Relaxed structures: Ag(001) on MgF2(110) (rutile structure)

The metal film is strained to fit the substrate, and the learned potential PET-MAD placed it. DFT then relaxed the substrate's upper half and the film's two nearest planes, with the rest of the film rigid.

The substrate's slab alone (60 F and 30 Mg atoms), relaxed in r2SCAN+rVV10:
90
Lattice="-6.5114 0 0 0 -15.191 0 0 0 28.4856" pbc="T T F"
F -3.255 -12.157 5.5
F -3.255 -9.119 5.5
F -3.255 -6.081 5.5
F -3.255 -3.042 5.5
F -3.255 -0.004 5.5
Mg -3.253 -13.676 6.635
Mg -3.253 -10.638 6.635
Mg -3.253 -7.599 6.635
Mg -3.253 -4.561 6.635
Mg -3.253 -1.523 6.635
F -5.281 -13.675 6.673
F -1.224 -13.675 6.669
F -5.281 -10.637 6.673
F -1.224 -10.637 6.669
F -5.281 -7.598 6.673
F -1.224 -7.598 6.669
F -5.281 -4.56 6.673
F -1.224 -4.56 6.669
F -5.281 -1.522 6.673
F -1.224 -1.522 6.669
Mg -6.509 -12.156 6.85
Mg -6.509 -9.118 6.85
Mg -6.509 -6.079 6.85
Mg -6.509 -3.041 6.85
Mg -6.509 -0.003 6.85
F -3.253 -12.155 8.052
F -3.253 -9.117 8.052
F -3.253 -6.079 8.052
F -3.253 -3.04 8.052
F -3.253 -0.002 8.052
F -6.511 -12.153 8.767
F -6.511 -9.115 8.767
F -6.511 -6.077 8.767
F -6.511 -3.039 8.767
F -6.511 0 8.767
F -4.54 -13.672 10.04
F -1.971 -13.672 10.04
Mg 0 -13.672 10.04
Mg -3.256 -12.153 10.04
F -4.54 -10.634 10.04
F -1.971 -10.634 10.04
Mg 0 -10.634 10.04
Mg -3.256 -9.115 10.04
F -4.54 -7.596 10.04
F -1.971 -7.596 10.04
Mg 0 -7.596 10.04
Mg -3.256 -6.076 10.04
F -4.54 -4.557 10.04
F -1.971 -4.557 10.04
Mg 0 -4.557 10.04
Mg -3.256 -3.038 10.04
F -4.54 -1.519 10.04
F -1.971 -1.519 10.04
Mg 0 -1.519 10.04
Mg -3.256 0 10.04
F 0 -12.153 11.314
F 0 -9.115 11.314
F 0 -6.077 11.314
F 0 -3.039 11.314
F 0 0 11.314
F -3.253 -12.155 12.028
F -3.253 -9.117 12.028
F -3.253 -6.079 12.028
F -3.253 -3.04 12.028
F -3.253 -0.002 12.028
Mg -6.507 -12.156 13.231
Mg -6.507 -9.117 13.231
Mg -6.507 -6.079 13.231
Mg -6.507 -3.041 13.231
Mg -6.507 -0.003 13.231
F -5.28 -13.675 13.408
Mg -3.252 -13.676 13.445
F -1.223 -13.675 13.411
F -5.28 -10.637 13.408
Mg -3.252 -10.638 13.445
F -1.223 -10.637 13.411
F -5.28 -7.598 13.408
Mg -3.252 -7.6 13.445
F -1.223 -7.598 13.411
F -5.28 -4.56 13.408
Mg -3.252 -4.561 13.445
F -1.223 -4.56 13.411
F -5.28 -1.522 13.408
Mg -3.252 -1.523 13.445
F -1.223 -1.522 13.411
F -3.253 -12.157 14.579
F -3.253 -9.119 14.579
F -3.253 -6.081 14.579
F -3.253 -3.043 14.579
F -3.253 -0.004 14.579

The strained film alone (48 Ag atoms), relaxed in r2SCAN+rVV10:
48
Lattice="-6.5114 0 0 0 -15.191 0 0 0 28.4856" pbc="T T F"
Ag -0.969 -14.249 16.888
Ag -4.767 -12.983 16.888
Ag -2.054 -11.717 16.888
Ag -5.852 -10.451 16.888
Ag -3.139 -9.185 16.888
Ag -0.426 -7.919 16.888
Ag -4.224 -6.653 16.888
Ag -1.511 -5.388 16.888
Ag -5.31 -4.122 16.888
Ag -2.596 -2.856 16.888
Ag -6.395 -1.59 16.888
Ag -3.682 -0.324 16.888
Ag -5.58 -14.882 18.9
Ag -2.867 -13.616 18.9
Ag -0.154 -12.35 18.9
Ag -3.952 -11.084 18.9
Ag -1.239 -9.818 18.9
Ag -5.037 -8.552 18.9
Ag -2.324 -7.286 18.9
Ag -6.123 -6.02 18.9
Ag -3.41 -4.754 18.9
Ag -0.696 -3.488 18.9
Ag -4.495 -2.222 18.9
Ag -1.782 -0.957 18.9
Ag -0.966 -14.246 20.951
Ag -4.764 -12.981 20.951
Ag -2.051 -11.715 20.951
Ag -5.849 -10.449 20.951
Ag -3.136 -9.183 20.951
Ag -0.423 -7.917 20.951
Ag -4.221 -6.651 20.951
Ag -1.508 -5.385 20.951
Ag -5.307 -4.119 20.951
Ag -2.593 -2.853 20.951
Ag -6.392 -1.587 20.951
Ag -3.679 -0.322 20.951
Ag -5.578 -14.879 22.989
Ag -2.865 -13.614 22.989
Ag -0.152 -12.348 22.989
Ag -3.95 -11.082 22.989
Ag -1.237 -9.816 22.989
Ag -5.035 -8.55 22.989
Ag -2.322 -7.284 22.989
Ag -6.121 -6.018 22.989
Ag -3.407 -4.752 22.989
Ag -0.694 -3.486 22.989
Ag -4.493 -2.22 22.989
Ag -1.78 -0.954 22.989
